Relaxed crystal structures

MnSnSe2Cl (C2/m), relaxed in r2SCAN+rVV10:
{"group": "C2/m", "cell": {"a": 12.707, "b": 3.827, "c": 9.696, "beta": 92.16}, "sites": [["Mn", "2a", 0, 0, 0], ["Mn", "2c", 0, 0, 0.5], ["Sn", "4i", 0.2794, 0, 0.2989], ["Se", "4i", 0.0718, 0, 0.7452], ["Se", "4i", 0.3717, 0, 0.5609], ["Cl", "4i", 0.3738, 0, 0.9445]]}

Cu2MnSn (Fm-3m), relaxed in r2SCAN+rVV10:
{"group": "Fm-3m", "cell": {"a": 6.171}, "sites": [["Mn", "4a", 0, 0, 0], ["Sn", "4b", 0.5, 0.5, 0.5], ["Cu", "8c", 0.25, 0.25, 0.25]]}

Mn2PtSn (I-4m2), relaxed in r2SCAN+rVV10:
{"group": "I-4m2", "cell": {"a": 4.166, "c": 7.436}, "sites": [["Sn", "2a", 0, 0, 0], ["Mn", "2b", 0, 0, 0.5], ["Mn", "2c", 0, 0.5, 0.25], ["Pt", "2d", 0, 0.5, 0.75]]}

Mn5Ga2Sn (Imm2), relaxed in r2SCAN+rVV10:
{"group": "Imm2", "cell": {"a": 5.612, "b": 5.65, "c": 7.54}, "sites": [["Mn", "2a", 0, 0, 0], ["Mn", "8e", 0.246, 0.2462, 0.2652], ["Ga", "2a", 0, 0, 0.5188], ["Ga", "2b", 0, 0.5, 0.0186], ["Sn", "2b", 0, 0.5, 0.5182]]}

Mn2ZrSn (Fm-3m), relaxed in r2SCAN+rVV10:
{"group": "Fm-3m", "cell": {"a": 6.535}, "sites": [["Zr", "4a", 0, 0, 0], ["Sn", "4b", 0.5, 0.5, 0.5], ["Mn", "8c", 0.25, 0.25, 0.25]]}

ZrMn4Ga2Sn (I4/mmm), relaxed in r2SCAN+rVV10:
{"group": "I4/mmm", "cell": {"a": 6.377, "c": 6.329}, "sites": [["Mn", "8f", 0.25, 0.25, 0.25], ["Zr", "2a", 0, 0, 0], ["Sn", "2b", 0, 0, 0.5], ["Ga", "4c", 0, 0.5, 0]]}

TiMn4Ga2Sn (I4/mmm), relaxed in r2SCAN+rVV10:
{"group": "I4/mmm", "cell": {"a": 6.296, "c": 6.175}, "sites": [["Mn", "8f", 0.25, 0.25, 0.25], ["Ti", "2a", 0, 0, 0], ["Sn", "2b", 0, 0, 0.5], ["Ga", "4c", 0, 0.5, 0]]}

Mn2TiSn (Fm-3m), relaxed in r2SCAN+rVV10:
{"group": "Fm-3m", "cell": {"a": 6.348}, "sites": [["Ti", "4a", 0, 0, 0], ["Sn", "4b", 0.5, 0.5, 0.5], ["Mn", "8c", 0.25, 0.25, 0.25]]}

TiMn5Ga3Sn (Cm), relaxed in r2SCAN+rVV10:
{"group": "Cm", "cell": {"a": 13.18, "b": 4.383, "c": 5.448, "beta": 105.42}, "sites": [["Ti", "2a", 0, 0, 0], ["Ga", "2a", 0.1941, 0, 0.8137], ["Ga", "2a", 0.4073, 0, 0.651], ["Sn", "2a", 0.595, 0, 0.3629], ["Ga", "2a", 0.8065, 0, 0.186], ["Mn", "2a", -0.0068, 0, 0.5085], ["Mn", "2a", 0.2155, 0, 0.321], ["Mn", "2a", 0.3904, 0, 0.1126], ["Mn", "2a", 0.6057, 0, 0.8768], ["Mn", "2a", 0.7998, 0, 0.6917]]}

TiMn5Cu3Sn (Cm), relaxed in r2SCAN+rVV10:
{"group": "Cm", "cell": {"a": 12.608, "b": 4.401, "c": 5.35, "beta": 103.77}, "sites": [["Ti", "2a", 0, 0, 0], ["Cu", "2a", 0.194, 0, 0.7873], ["Cu", "2a", 0.4048, 0, 0.6282], ["Sn", "2a", 0.5931, 0, 0.3702], ["Cu", "2a", 0.7996, 0, 0.1833], ["Mn", "2a", -0.0121, 0, 0.5023], ["Mn", "2a", 0.2149, 0, 0.2936], ["Mn", "2a", 0.3847, 0, 0.0835], ["Mn", "2a", 0.6061, 0, 0.8815], ["Mn", "2a", 0.7996, 0, 0.6963]]}

TiMn4Cu2Sn (I4/mmm), relaxed in r2SCAN+rVV10:
{"group": "I4/mmm", "cell": {"a": 6.121, "c": 6.312}, "sites": [["Mn", "8f", 0.25, 0.25, 0.25], ["Ti", "2a", 0, 0, 0], ["Sn", "2b", 0, 0, 0.5], ["Cu", "4c", 0, 0.5, 0]]}

TiMn4Cu2Sn (Amm2), relaxed in r2SCAN+rVV10:
{"group": "Amm2", "cell": {"a": 4.342, "b": 6.213, "c": 8.789}, "sites": [["Ti", "2a", 0, 0, 0], ["Sn", "2b", 0.5, 0, 0.2459], ["Cu", "2a", 0, 0, 0.4719], ["Cu", "2b", 0.5, 0, 0.7749], ["Mn", "4d", 0, 0.2829, 0.2359], ["Mn", "4e", 0.5, 0.2675, 1.006]]}

ZrMn5Zn3Sn (Cm), relaxed in r2SCAN+rVV10:
{"group": "Cm", "cell": {"a": 12.818, "b": 4.529, "c": 5.568, "beta": 103.8}, "sites": [["Zr", "2a", 0, 0, 0], ["Zn", "2a", 0.2001, 0, 0.8024], ["Zn", "2a", 0.4041, 0, 0.6464], ["Sn", "2a", 0.5944, 0, 0.3679], ["Zn", "2a", 0.8005, 0, 0.1897], ["Mn", "2a", 0.9923, 0, 0.5053], ["Mn", "2a", 0.2166, 0, 0.3134], ["Mn", "2a", 0.3847, 0, 0.1073], ["Mn", "2a", 0.6089, 0, 0.8753], ["Mn", "2a", 0.7968, 0, 0.6873]]}

MnPtSn (F-43m), relaxed in r2SCAN+rVV10:
{"group": "F-43m", "cell": {"a": 6.18}, "sites": [["Mn", "4a", 0, 0, 0], ["Sn", "4b", 0.5, 0.5, 0.5], ["Pt", "4c", 0.25, 0.25, 0.25]]}

TiMn5Ga3Sn (R3m), relaxed in r2SCAN+rVV10:
{"group": "R3m", "cell": {"a": 4.398, "c": 26.967}, "sites": [["Ti", "3a", 0, 0, 0], ["Ga", "3a", 0, 0, 0.1997], ["Sn", "3a", 0, 0, 0.3947], ["Ga", "3a", 0, 0, 0.6078], ["Ga", "3a", 0, 0, 0.8041], ["Mn", "3a", 0, 0, 0.1038], ["Mn", "3a", 0, 0, 0.293], ["Mn", "3a", 0, 0, 0.5036], ["Mn", "3a", 0, 0, 0.7033], ["Mn", "3a", 0, 0, 0.9015]]}

TiMn5Ga3Sn (Pm), relaxed in r2SCAN+rVV10:
{"group": "Pm", "cell": {"a": 6.495, "b": 3.569, "c": 6.524, "beta": 90.05}, "sites": [["Ti", "1a", 0, 0, 0], ["Sn", "1a", 0.199, 0, 0.3961], ["Ga", "1a", 0.3957, 0, 0.8097], ["Ga", "1a", 0.6131, 0, 0.1947], ["Ga", "1a", 0.798, 0, 0.6178], ["Mn", "1b", 0.5114, 0.5, 0.5088], ["Mn", "1b", 0.7004, 0.5, 0.9013], ["Mn", "1b", 0.884, 0.5, 0.303], ["Mn", "1b", 0.0977, 0.5, 0.7112], ["Mn", "1b", 0.3117, 0.5, 0.0902]]}
